Relaxed surfaces of FLi5Te4 (I-4)

Miller indices refer to the conventional cell with roughly a = 11.5 Å, c = 3.1 Å. A slab's termination, or an adsorbate's site, needn't be the most stable one. Unless it was free, the lattice is the bulk crystal's, which may come from another functional.

A (100) slab (3 F, 15 Li and 12 Te atoms), relaxed in r2SCAN+rVV10 with the first 12 atoms held:
30
Lattice="3.0702 0 0 0 11.8009 0 0 0 30.98" pbc="T T F"
Te 1.542 10.893 12.049
Li 1.54 4.962 13.03
Te 3.064 2.642 13.783
Li 1.531 7.561 13.752
Li 0.768 0 14.691
F 1.535 5.9 14.691
Li 1.531 4.24 15.63
Te 3.064 9.159 15.599
Li 1.54 6.839 16.351
Te 1.542 0.908 17.332
Te 0.006 4.993 17.95
Li 0.005 10.862 18.931
F 0.005 0.056 6.983
Li 1.54 10.91 7.012
Li 0.002 1.627 7.711
Te 1.535 8.366 7.883
Li 1.537 5.984 9.234
Te 1.537 3.141 9.369
Li 0.002 9.235 10.202
Li 0.006 1.41 11.312
Te 0.002 6.708 11.465
Te 1.539 8.502 19.487
Li 0.003 1.674 19.676
Li 1.543 5.59 20.288
F 0.003 11.74 20.577
Li 0.003 10.099 21.511
Te 1.539 3.161 21.674
Li 0.003 0.808 22.243
Te 1.537 7.371 22.694
Te 1.539 10.735 23.887

A (100) slab (3 F, 15 Li and 12 Te atoms), relaxed in r2SCAN+rVV10 with the first 14 atoms held:
30
Lattice="3.0702 0 0 0 11.8009 0 0 0 32.5787" pbc="T T F"
Li 0.005 0.939 12.049
Te 0.006 6.808 13.03
Te 1.542 10.893 13.648
Li 1.54 4.962 14.629
Te 3.064 2.642 15.382
Li 1.531 7.561 15.35
Li 0.768 0 16.289
F 1.535 5.9 16.289
Li 1.531 4.24 17.228
Te 3.064 9.159 17.197
Li 1.54 6.839 17.95
Te 1.542 0.908 18.931
Te 0.006 4.993 19.548
Li 0.005 10.862 20.53
Te 1.526 0.691 7.069
Li 3.064 10.741 8.769
Li 3.062 1.45 9.361
Te 1.531 8.419 9.393
F 0.001 11.692 10.414
Li 1.543 6.014 10.816
Te 1.528 3.229 10.958
Li 0.001 10.037 11.353
Li 0.001 1.764 21.226
Te 1.528 8.572 21.621
Li 1.543 5.787 21.763
F 0.001 0.109 22.165
Te 1.531 3.382 23.185
Li 3.062 10.351 23.217
Li 3.064 1.06 23.81
Te 1.526 11.11 25.51

A (310) slab (3 F, 15 Li and 12 Te atoms), relaxed in r2SCAN+rVV10 with the first 12 atoms held:
30
Lattice="3.0702 0 0 1.5351 18.6589 0 0 0 24.8938" pbc="T T F"
Te 3.077 5.572 10.3
Li 3.066 1.872 10.862
F 0 0 11.227
Li 1.531 16.787 11.593
Te 1.542 13.087 12.155
Li 3.075 0.366 13.099
Te 1.529 2.805 13.119
Li 2.303 5.598 13.093
Te 1.529 8.391 13.067
Li 3.075 10.83 13.087
Te 3.077 16.767 14.032
Li 3.066 13.067 14.594
F 1.536 6.361 7.189
Li 3.071 7.251 7.445
Li 1.537 4.781 8.062
Te 1.531 1.914 8.412
Te 3.073 9.983 8.784
Te 3.068 15.781 9.336
Li 1.533 18.275 9.345
Li 3.075 12.719 9.794
Li 1.539 8.094 10.31
F 3.051 11.2 14.928
Li 3.027 9.354 15.335
Li 2.921 2.876 15.907
Te 1.344 5.488 15.958
Li 1.497 16.856 16.507
Li 3.041 11.514 16.819
Te 1.516 13.98 16.896
Te 1.447 0.659 17.138
Te 1.473 9.127 17.694
